Relaxed surfaces of InSb (P63mc)

Miller indices refer to the conventional cell with roughly a = 4.6 Å, c = 7.6 Å. A slab's termination, or an adsorbate's site, needn't be the most stable one. Unless it was free, the lattice is the bulk crystal's, which may come from another functional.

A (10-10) slab with H added as an adsorbate (1 H, 8 In and 8 Sb atoms, net moment 0.5 μB), relaxed in RPBE with the first 8 atoms held:
17
Lattice="4.7383 7.7929 0 -4.7383 7.7929 0 0 0 19.8113" pbc="T T F"
Sb -2.369 10.762 5.569
Sb 2.369 10.762 5.569
In -2.369 8.129 6.593
In 2.369 8.129 6.593
In 0 3.633 7.141
In 0 11.425 7.141
Sb 0 6.657 7.344
Sb 0 14.45 7.344
Sb -0.069 2.81 9.939
Sb 0.068 10.607 9.938
In 0.048 7.66 10.128
In -0.052 15.449 10.13
In 2.369 4.171 10.695
In -2.367 3.944 11.439
Sb -2.369 6.813 11.533
Sb 2.366 6.812 11.723
H 2.359 10.927 13.002

A (11-20) slab with H added as an adsorbate (1 H, 8 In and 8 Sb atoms), relaxed in RPBE with the first 8 atoms held:
17
Lattice="7.7929 0 0 0 8.2069 0 0 0 21.4474" pbc="T T F"
Sb 6.79 2.606 5.659
Sb 2.894 5.601 5.659
In 4.117 3.162 6.519
In 0.22 5.044 6.519
In 7.667 1.447 8.17
In 3.771 6.76 8.17
Sb 2.82 1.336 8.334
Sb 6.716 6.871 8.334
Sb 6.698 2.762 10.6
Sb 2.87 5.512 10.635
In 3.713 2.69 10.769
In 7.709 5.54 10.773
In 0.273 0.963 12.423
In 3.768 7.013 12.988
Sb 6.703 6.788 13.161
Sb 2.915 1.572 13.283
H 3.132 6.094 14.356

A (11-20) slab with H added as an adsorbate (1 H, 8 In and 8 Sb atoms, net moment 1 μB), relaxed in RPBE with the first 8 atoms held:
17
Lattice="7.7929 0 0 0 8.2069 0 0 0 21.4474" pbc="T T F"
Sb 6.79 2.606 5.659
Sb 2.894 5.601 5.659
In 4.117 3.162 6.519
In 0.22 5.044 6.519
In 7.667 1.447 8.17
In 3.771 6.76 8.17
Sb 2.82 1.336 8.334
Sb 6.716 6.871 8.334
Sb 6.676 2.747 10.605
Sb 2.882 5.475 10.639
In 7.756 5.468 10.706
In 3.705 2.655 10.8
In 0.293 1.05 12.459
Sb 6.596 6.879 12.953
In 3.604 6.965 13.05
Sb 2.929 1.557 13.351
H 3.139 5.981 14.438

A (11-20) slab with H added as an adsorbate (1 H, 8 In and 8 Sb atoms, net moment 0.7 μB), relaxed in RPBE with the first 8 atoms held:
17
Lattice="7.7929 0 0 0 8.2069 0 0 0 21.4474" pbc="T T F"
Sb 6.79 2.606 5.659
Sb 2.894 5.601 5.659
In 4.117 3.162 6.519
In 0.22 5.044 6.519
In 7.667 1.447 8.17
In 3.771 6.76 8.17
Sb 2.82 1.336 8.334
Sb 6.716 6.871 8.334
Sb 6.682 2.754 10.61
In 7.776 5.449 10.644
Sb 2.88 5.453 10.67
In 3.718 2.63 10.811
In 0.35 1.159 12.474
Sb 6.622 6.954 12.87
In 3.587 6.981 13.121
Sb 2.949 1.639 13.439
H 7.422 6.257 14.229

A (11-20) slab (8 In and 8 Sb atoms), relaxed in RPBE with the first 8 atoms held:
16
Lattice="7.7929 0 0 0 8.2069 0 0 0 21.4474" pbc="T T F"
Sb 6.79 2.606 5.659
Sb 2.894 5.601 5.659
In 4.117 3.162 6.519
In 0.22 5.044 6.519
In 7.667 1.447 8.17
In 3.771 6.76 8.17
Sb 2.82 1.336 8.334
Sb 6.716 6.871 8.334
Sb 6.715 2.767 10.618
Sb 2.819 5.447 10.621
In 3.771 2.668 10.777
In 7.668 5.546 10.779
In 0.22 0.941 12.427
In 4.119 7.274 12.429
Sb 2.894 1.502 13.289
Sb 6.792 6.712 13.291
